Relaxed structures from a DFT study of N at the coincidence interface of Ru(0001) with β-Si3N4(0001)

They can include metastable forms and reference structures, such as a clean host or a free molecule. Learned potentials proposed many of the starting structures, and made any amorphous part.

A slab (N97Ru150Si72), relaxed in r2SCAN with the first 67 atoms held:
319
Lattice="13.5215 0 0 -6.7608 11.71 0 0 0 35.77" pbc="T T F"
N 11.282 1.07 15.294
N 2.063 1.39 15.295
N 6.953 1.432 15.294
N 4.525 4.998 15.295
N 0.169 5.326 15.295
N 8.827 5.316 15.28
N -2.257 8.893 15.28
N 2.044 9.211 15.294
N 6.948 9.215 15.28
Si 5.221 1.648 15.429
Si -1.186 2.462 15.429
Si 9.543 3.704 15.356
Si -1.563 5.524 15.421
Si 5.563 6.399 15.421
Si 2.723 7.604 15.429
Si 5.194 9.401 15.356
Si -1.219 10.318 15.356
Si -4.003 11.5 15.421
N 4.496 0.027 15.486
N -2.228 3.9 15.486
N 4.488 7.787 15.486
N 9.013 0.001 16.692
Si 10.805 0.17 16.692
Si 7.971 1.469 16.692
N 8.974 2.833 16.679
N 2.252 3.904 16.69
Si 8.375 6.158 16.708
N -4.508 7.808 16.66
Si -2.761 8.08 16.708
Si 7.904 9.185 16.708
Si 1.502 10.075 16.692
N -0.181 10.261 16.679
N 4.724 10.329 16.679
Si 1.597 2.174 16.758
N -0.166 2.264 16.848
N 4.882 2.631 16.848
Si 4.079 4.202 16.758
Si 1.082 5.337 16.758
N 2.041 6.818 16.848
N -2.109 6.414 16.856
N 6.606 6.427 16.856
N -4.501 10.583 16.856
Ru -3.128 5.488 18.645
Ru 6.313 7.772 18.645
Ru -3.189 10.163 18.645
Ru 2.24 0.791 18.666
Ru -0.457 0.888 18.69
Ru 6.22 3.066 18.69
Ru 9.002 3.11 18.708
Ru 4.955 5.45 18.666
Ru 7.588 5.405 18.734
Ru -0.438 5.472 18.666
Ru -1.716 7.775 18.734
Ru 0.995 7.76 18.69
Ru -0.434 10.147 18.708
Ru -5.877 10.243 18.734
Ru 4.95 10.166 18.708
Ru 4.944 0.763 18.763
Ru 3.578 3.05 18.85
Ru -1.814 3.144 18.763
Ru 0.849 3.183 18.85
Ru 2.329 5.48 18.85
Ru -4.508 7.808 18.815
Ru 3.627 7.806 18.763
Ru 7.614 0.785 18.866
Ru 10.392 0.82 18.866
Ru 2.272 10.108 18.866
N 0.394 9.744 5.774
N 4.641 7.79 6.445
N 1.402 9.539 6.398
N 11.25 3.905 6.496
Si 3.034 6.752 6.457
N -2.171 11.683 6.489
N 11.254 1.069 6.69
N 2.132 1.398 6.734
N 6.993 1.467 6.688
N 0.175 5.247 6.732
N 8.814 5.349 6.702
N -2.175 8.87 6.732
N 7.006 9.272 6.707
N 4.323 5.269 6.814
Si -1.189 10.163 6.777
Si 5.404 1.44 6.923
Si 12.076 2.424 6.937
Si 9.564 3.952 6.932
Si -1.404 5.365 6.949
Si 5.414 9.24 6.915
Si 2.914 0.008 6.957
Si 5.497 6.429 6.967
Si 10.781 0.184 8.036
Si 7.974 1.467 8.043
Si 1.549 2.267 8.046
N 9.018 0.025 8.058
N -0.232 2.494 8.14
N 4.732 2.511 8.112
N 9.067 2.865 8.15
N 2.23 3.894 8.077
Si 3.949 4.127 8.098
Si 1.171 5.316 8.086
Si 8.379 6.212 8.081
N 2.276 6.709 8.102
N -4.483 7.827 8.081
Si -2.732 8.04 8.05
Si 8.005 9.251 8.051
N 4.654 10.22 8.105
N -2.08 6.351 8.171
N 6.604 6.359 8.213
Si 1.433 10.22 8.171
N -0.271 10.4 8.249
N -4.423 10.654 8.171
Si 2.739 7.612 9.505
N 4.524 7.786 9.513
N 1.99 9.232 9.514
N 4.486 0.059 9.576
N 11.301 0.991 9.559
N 1.97 1.439 9.583
N 7.006 1.504 9.562
Si 5.246 1.665 9.609
Si -1.208 2.441 9.614
Si 9.512 3.732 9.619
N -2.242 3.893 9.554
N 4.528 4.911 9.59
N 8.79 5.336 9.589
N 0.225 5.372 9.595
Si -1.527 5.527 9.628
Si 5.549 6.345 9.641
N -2.238 8.834 9.59
N 7.004 9.291 9.559
Si 5.242 9.416 9.581
Si -1.267 10.298 9.629
Si -4.035 11.561 9.627
Si 10.768 0.175 10.995
Si 7.974 1.431 11.001
Si 1.531 2.303 11.015
N -0.23 2.465 11.049
N 9.02 2.861 11.033
N 2.249 3.917 11.027
Si 4.001 4.095 11.03
Si 1.22 5.355 11.011
Si 8.307 6.2 11.012
N 2.253 6.794 11.002
N 9.008 7.813 11.015
Si -2.757 7.998 11.006
Si 7.975 9.244 10.997
Si 1.521 10.087 10.995
N -0.239 10.284 11.041
N 4.726 10.265 11.01
N 2.246 11.702 10.995
N 4.741 2.493 11.051
N -2.031 6.379 11.055
N 6.539 6.36 11.06
N -4.516 10.684 11.052
N 11.287 1.024 12.442
N 6.984 1.458 12.447
N 2.005 9.224 12.436
N 6.983 9.262 12.44
N 4.502 0.005 12.505
N 2.013 1.43 12.459
Si 5.222 1.621 12.497
Si -1.214 2.472 12.497
Si 9.517 3.719 12.472
N -2.248 3.907 12.5
N 4.519 4.943 12.467
N 8.775 5.325 12.451
N 0.228 5.37 12.459
Si -1.533 5.524 12.498
Si 5.547 6.379 12.503
Si 2.748 7.617 12.468
N 4.508 7.803 12.486
N -2.242 8.841 12.452
Si 5.222 9.417 12.457
Si -1.218 10.284 12.477
Si -4.015 11.531 12.498
N 9.013 -0.001 13.91
Si 10.776 0.18 13.878
Si 7.975 1.436 13.88
Si 1.536 2.29 13.895
N -0.221 2.462 13.942
N 4.737 2.486 13.943
N 9.021 2.865 13.897
N 2.251 3.907 13.927
Si 4.008 4.094 13.898
Si 1.211 5.34 13.893
Si 8.296 6.197 13.876
N -2.032 6.38 13.944
N 6.539 6.377 13.944
N 2.244 6.771 13.931
N 9.011 7.809 13.9
Si -2.756 7.992 13.875
Si 7.974 9.237 13.871
Si 1.529 10.091 13.876
N -0.23 10.282 13.9
N 4.73 10.27 13.89
N -4.514 10.669 13.941
Ru 0.915 1.536 20.807
Ru 3.591 1.5 20.829
Ru 6.286 1.563 20.815
Ru 11.734 1.573 20.816
Ru -0.495 3.94 20.829
Ru 4.968 3.923 20.807
Ru 7.649 3.885 20.795
Ru 10.34 3.917 20.769
Ru 0.873 6.239 20.806
Ru 9.009 6.2 20.79
Ru 3.661 6.259 20.828
Ru -3.117 8.601 20.791
Ru -0.433 8.582 20.795
Ru 2.26 8.56 20.817
Ru 4.985 8.598 20.769
Ru 7.627 8.607 20.79
Ru -1.806 10.894 20.767
Ru 6.304 10.943 20.794
Ru 8.991 1.578 20.888
Ru 2.252 3.9 20.854
Ru -1.828 6.232 20.871
Ru 6.312 6.268 20.871
Ru -4.489 10.909 20.87
Ru 0.894 10.896 20.887
Ru 3.635 10.934 20.889
Ru 2.249 0.769 22.944
Ru 0.884 3.113 22.948
Ru 3.618 3.106 22.948
Ru -0.455 5.467 22.944
Ru 2.257 5.478 22.947
Ru 4.964 5.461 22.944
Ru 7.665 5.457 22.939
Ru 10.349 5.455 22.946
Ru -1.801 7.807 22.94
Ru 6.312 7.82 22.947
Ru -3.143 10.135 22.946
Ru 7.657 10.145 22.94
Ru 4.963 0.76 22.965
Ru 7.646 0.772 22.958
Ru 10.369 0.792 22.958
Ru 13.066 0.78 22.954
Ru 6.307 3.114 22.953
Ru 9.013 3.14 22.954
Ru 11.702 3.123 22.964
Ru 0.907 7.804 22.953
Ru 3.616 7.814 22.965
Ru 9.014 7.802 22.959
Ru -0.47 10.133 22.954
Ru 2.266 10.136 22.957
Ru 4.977 10.136 22.954
Ru 0.904 1.555 25.11
Ru 3.602 1.553 25.109
Ru 6.307 1.556 25.114
Ru 9.013 1.554 25.113
Ru 11.723 1.554 25.115
Ru -0.449 3.897 25.109
Ru 2.254 3.895 25.087
Ru 4.955 3.896 25.11
Ru 7.66 3.897 25.107
Ru 10.363 3.899 25.111
Ru -1.806 6.237 25.115
Ru 0.9 6.233 25.111
Ru 3.607 6.234 25.11
Ru 6.311 6.239 25.114
Ru 9.012 6.236 25.103
Ru -3.153 8.577 25.102
Ru -0.452 8.576 25.107
Ru 2.252 8.573 25.114
Ru 4.962 8.581 25.113
Ru 7.663 8.581 25.102
Ru -4.506 10.917 25.116
Ru -1.805 10.916 25.113
Ru 0.902 10.918 25.115
Ru 3.606 10.921 25.115
Ru 6.313 10.921 25.109
Ru 2.254 0.77 27.236
Ru 4.957 0.768 27.25
Ru 7.662 0.769 27.24
Ru 10.366 0.769 27.24
Ru 13.074 0.77 27.248
Ru 0.901 3.112 27.241
Ru 3.605 3.11 27.24
Ru 6.308 3.113 27.248
Ru 9.012 3.113 27.24
Ru -0.451 5.453 27.236
Ru 2.254 5.453 27.24
Ru 4.958 5.454 27.236
Ru 7.663 5.455 27.239
Ru 10.364 5.456 27.241
Ru -1.805 7.796 27.24
Ru 0.9 7.793 27.248
Ru 6.312 7.797 27.242
Ru -3.156 10.134 27.242
Ru -0.451 10.135 27.241
Ru 2.254 10.137 27.241
Ru 4.96 10.139 27.241
Ru 7.663 10.135 27.24
Ru 11.718 3.113 27.251
Ru 3.608 7.795 27.251
Ru 9.014 7.795 27.253
Ru 3.606 1.548 29.287
Ru 9.014 1.549 29.288
Ru 11.72 1.548 29.287
Ru 0.901 1.553 29.288
Ru 6.311 1.551 29.287
Ru -0.451 3.89 29.288
Ru 2.255 3.891 29.28
Ru 4.955 3.889 29.287
Ru 7.663 3.892 29.287
Ru 10.365 3.893 29.287
Ru -1.802 6.233 29.293
Ru 0.905 6.232 29.288
Ru 3.606 6.234 29.288
Ru 6.309 6.233 29.293
Ru 9.014 6.233 29.289
Ru -3.155 8.575 29.29
Ru -0.452 8.576 29.287
Ru 2.252 8.572 29.287
Ru 4.961 8.576 29.288
Ru 7.662 8.575 29.29
Ru -4.508 10.919 29.293
Ru -1.804 10.915 29.287
Ru 0.902 10.918 29.288
Ru 3.605 10.918 29.288
Ru 6.312 10.915 29.287

A slab (N96Ru150Si72), relaxed in r2SCAN with the first 67 atoms held:
318
Lattice="13.5215 0 0 -6.7608 11.71 0 0 0 35.77" pbc="T T F"
N 11.282 1.07 15.294
N 2.063 1.39 15.295
N 6.953 1.432 15.294
N 4.525 4.998 15.295
N 0.169 5.326 15.295
N 8.827 5.316 15.28
N -2.257 8.893 15.28
N 2.044 9.211 15.294
N 6.948 9.215 15.28
Si 5.221 1.648 15.429
Si -1.186 2.462 15.429
Si 9.543 3.704 15.356
Si -1.563 5.524 15.421
Si 5.563 6.399 15.421
Si 2.723 7.604 15.429
Si 5.194 9.401 15.356
Si -1.219 10.318 15.356
Si -4.003 11.5 15.421
N 4.496 0.027 15.486
N -2.228 3.9 15.486
N 4.488 7.787 15.486
N 9.013 0.001 16.692
Si 10.805 0.17 16.692
Si 7.971 1.469 16.692
N 8.974 2.833 16.679
N 2.252 3.904 16.69
Si 8.375 6.158 16.708
N -4.508 7.808 16.66
Si -2.761 8.08 16.708
Si 7.904 9.185 16.708
Si 1.502 10.075 16.692
N -0.181 10.261 16.679
N 4.724 10.329 16.679
Si 1.597 2.174 16.758
N -0.166 2.264 16.848
N 4.882 2.631 16.848
Si 4.079 4.202 16.758
Si 1.082 5.337 16.758
N 2.041 6.818 16.848
N -2.109 6.414 16.856
N 6.606 6.427 16.856
N -4.501 10.583 16.856
Ru -3.128 5.488 18.645
Ru 6.313 7.772 18.645
Ru -3.189 10.163 18.645
Ru 2.24 0.791 18.666
Ru -0.457 0.888 18.69
Ru 6.22 3.066 18.69
Ru 9.002 3.11 18.708
Ru 4.955 5.45 18.666
Ru 7.588 5.405 18.734
Ru -0.438 5.472 18.666
Ru -1.716 7.775 18.734
Ru 0.995 7.76 18.69
Ru -0.434 10.147 18.708
Ru -5.877 10.243 18.734
Ru 4.95 10.166 18.708
Ru 4.944 0.763 18.763
Ru 3.578 3.05 18.85
Ru -1.814 3.144 18.763
Ru 0.849 3.183 18.85
Ru 2.329 5.48 18.85
Ru -4.508 7.808 18.815
Ru 3.627 7.806 18.763
Ru 7.614 0.785 18.866
Ru 10.392 0.82 18.866
Ru 2.272 10.108 18.866
N 4.633 7.764 6.438
N -2.256 3.909 6.498
N 0.826 9.651 6.452
N -2.068 11.637 6.49
Si 3.147 6.691 6.603
N 11.268 1.066 6.681
N 7.036 1.583 6.676
N 0.195 5.244 6.727
N 8.822 5.34 6.702
N 6.999 9.178 6.721
N 2.195 1.35 6.754
N 4.353 5.275 6.828
N -2.01 8.836 6.763
Si -0.855 10.019 6.828
Si 5.456 1.403 6.908
Si 12.089 2.419 6.928
Si 9.577 3.943 6.936
Si -1.387 5.368 6.948
Si 5.407 9.237 6.919
Si 5.57 6.425 6.95
Si -3.726 11.691 6.963
N 9.019 0.027 8.044
Si 10.759 0.187 8.022
Si 7.989 1.472 8.036
Si 1.571 2.234 8.032
Si 1.344 10.228 8.007
N -0.214 2.489 8.129
N 4.75 2.491 8.108
N 2.25 3.874 8.064
Si 3.972 4.083 8.108
Si 1.173 5.277 8.088
Si 8.423 6.21 8.084
N 2.295 6.674 8.117
N -4.437 7.826 8.067
Si -2.673 8.049 8.056
Si 8.037 9.238 8.05
N 4.667 10.223 8.097
N 9.1 2.864 8.164
N -2.063 6.338 8.181
N 6.634 6.354 8.221
N -4.395 10.636 8.166
N -0.302 10.565 8.397
Si 2.722 7.655 9.503
N 4.525 7.788 9.498
N 1.956 9.237 9.452
N 4.443 0.085 9.637
N 11.309 0.987 9.552
N 1.95 1.434 9.585
N 7.008 1.531 9.567
Si 5.248 1.667 9.611
Si -1.195 2.429 9.605
Si 9.533 3.726 9.625
N -2.223 3.886 9.565
N 4.537 4.904 9.586
N 8.812 5.335 9.596
N 0.237 5.361 9.595
Si -1.517 5.517 9.633
Si 5.55 6.345 9.639
N -2.234 8.841 9.612
N 7.018 9.284 9.553
Si 5.253 9.419 9.573
Si -4.055 11.562 9.628
Si -1.308 10.337 9.693
Si 1.504 10.087 10.941
Si 10.763 0.174 10.982
Si 7.974 1.431 10.995
Si 1.53 2.303 11.013
N 9.031 2.86 11.04
N 2.255 3.918 11.028
Si 4.007 4.093 11.03
Si 1.229 5.358 11.009
Si 8.312 6.197 11.012
N 2.255 6.802 10.993
N 9.01 7.809 11.022
Si -2.754 7.995 11.012
Si 7.978 9.241 10.998
N 4.733 10.264 11.004
N 2.244 11.702 10.988
N -0.227 2.464 11.051
N 4.746 2.5 11.06
N -2.023 6.376 11.059
N 6.54 6.359 11.059
N -0.249 10.292 11.083
N -4.528 10.684 11.059
N 11.287 1.021 12.438
N 6.986 1.462 12.45
N 2.003 9.229 12.413
N 6.981 9.255 12.442
N 4.5 0.005 12.53
N 2.014 1.433 12.461
Si 5.223 1.62 12.498
Si -1.214 2.469 12.493
Si 9.52 3.717 12.474
N -2.245 3.906 12.509
N 4.519 4.947 12.469
N 8.775 5.323 12.455
N 0.234 5.371 12.459
Si -1.529 5.522 12.499
Si 5.546 6.382 12.501
Si 2.744 7.628 12.46
N 4.508 7.804 12.485
N -2.247 8.839 12.463
Si 5.222 9.418 12.453
Si -1.219 10.282 12.499
Si -4.016 11.531 12.498
Si 10.777 0.179 13.872
Si 7.976 1.435 13.876
Si 1.536 2.29 13.892
N -0.221 2.46 13.944
N 4.738 2.488 13.948
N 9.023 2.864 13.902
N 2.252 3.909 13.933
Si 4.009 4.094 13.895
Si 1.215 5.343 13.89
Si 8.294 6.197 13.874
N -2.032 6.379 13.948
N 6.538 6.378 13.947
N 2.244 6.776 13.93
N 9.009 7.807 13.908
Si -2.758 7.989 13.877
Si 7.974 9.237 13.868
Si 1.531 10.088 13.86
N -0.226 10.279 13.917
N 4.731 10.269 13.89
N -4.518 10.67 13.946
N 2.254 11.708 13.913
Ru 0.915 1.538 20.807
Ru 3.59 1.502 20.829
Ru 6.286 1.565 20.815
Ru 11.734 1.575 20.816
Ru -0.495 3.941 20.829
Ru 4.968 3.924 20.807
Ru 7.649 3.887 20.796
Ru 10.34 3.919 20.769
Ru 0.873 6.241 20.806
Ru 9.009 6.202 20.791
Ru 3.661 6.26 20.828
Ru -3.117 8.602 20.791
Ru -0.434 8.583 20.796
Ru 2.259 8.562 20.817
Ru 4.985 8.599 20.77
Ru 7.627 8.609 20.791
Ru -1.806 10.895 20.768
Ru 6.304 10.944 20.794
Ru 8.99 1.579 20.888
Ru 2.252 3.901 20.855
Ru -1.829 6.234 20.871
Ru 6.312 6.27 20.871
Ru -4.489 10.911 20.87
Ru 0.894 10.897 20.888
Ru 3.634 10.936 20.889
Ru 2.248 0.772 22.944
Ru 0.883 3.116 22.949
Ru 3.618 3.109 22.948
Ru -0.456 5.47 22.944
Ru 2.256 5.481 22.948
Ru 4.964 5.464 22.944
Ru 7.664 5.46 22.939
Ru 10.348 5.458 22.947
Ru -1.802 7.81 22.94
Ru 6.312 7.823 22.947
Ru -3.144 10.139 22.947
Ru 7.656 10.148 22.94
Ru 4.962 0.763 22.965
Ru 7.645 0.775 22.958
Ru 10.369 0.795 22.958
Ru 13.066 0.783 22.955
Ru 6.306 3.116 22.954
Ru 9.012 3.143 22.954
Ru 11.701 3.127 22.965
Ru 0.907 7.807 22.954
Ru 3.616 7.817 22.965
Ru 9.013 7.805 22.959
Ru -0.471 10.136 22.954
Ru 2.265 10.139 22.957
Ru 4.976 10.139 22.954
Ru 0.903 1.559 25.111
Ru 3.602 1.557 25.109
Ru 6.306 1.561 25.115
Ru 9.012 1.559 25.114
Ru 11.722 1.558 25.116
Ru -0.45 3.902 25.109
Ru 2.253 3.9 25.088
Ru 4.954 3.901 25.111
Ru 7.659 3.902 25.107
Ru 10.362 3.904 25.112
Ru -1.807 6.242 25.116
Ru 0.899 6.238 25.112
Ru 3.606 6.238 25.11
Ru 6.31 6.244 25.115
Ru 9.011 6.241 25.103
Ru -3.154 8.582 25.102
Ru -0.453 8.581 25.107
Ru 2.251 8.578 25.114
Ru 4.961 8.585 25.113
Ru 7.662 8.585 25.103
Ru -4.507 10.922 25.117
Ru -1.806 10.92 25.113
Ru 0.901 10.923 25.115
Ru 3.605 10.926 25.116
Ru 6.312 10.926 25.109
Ru -0.449 0.775 27.248
Ru 2.253 0.776 27.237
Ru 4.956 0.774 27.25
Ru 7.661 0.775 27.24
Ru 10.365 0.775 27.241
Ru 0.9 3.117 27.241
Ru 3.604 3.116 27.241
Ru 6.307 3.119 27.248
Ru 9.011 3.119 27.241
Ru -0.452 5.458 27.237
Ru 2.253 5.459 27.24
Ru 4.957 5.459 27.236
Ru 7.662 5.46 27.24
Ru 10.363 5.461 27.242
Ru -1.806 7.802 27.24
Ru 0.899 7.799 27.249
Ru 6.311 7.802 27.242
Ru -3.157 10.139 27.242
Ru -0.452 10.14 27.241
Ru 2.252 10.142 27.242
Ru 4.958 10.144 27.241
Ru 7.662 10.14 27.24
Ru 11.717 3.119 27.251
Ru 3.607 7.8 27.251
Ru 9.013 7.801 27.253
Ru 0.9 1.559 29.289
Ru 3.605 1.554 29.288
Ru 6.31 1.557 29.288
Ru 9.013 1.555 29.288
Ru 11.719 1.554 29.288
Ru -0.452 3.896 29.288
Ru 2.254 3.897 29.281
Ru 4.953 3.895 29.288
Ru 7.662 3.897 29.287
Ru 10.364 3.899 29.288
Ru -1.803 6.239 29.294
Ru 0.904 6.238 29.288
Ru 3.605 6.239 29.288
Ru 6.308 6.239 29.293
Ru 9.013 6.239 29.29
Ru -3.156 8.581 29.29
Ru -0.453 8.582 29.288
Ru 2.251 8.578 29.288
Ru 4.96 8.582 29.289
Ru 7.661 8.581 29.29
Ru -4.509 10.925 29.294
Ru -1.805 10.92 29.288
Ru 0.901 10.924 29.288
Ru 3.603 10.924 29.289
Ru 6.31 10.921 29.287
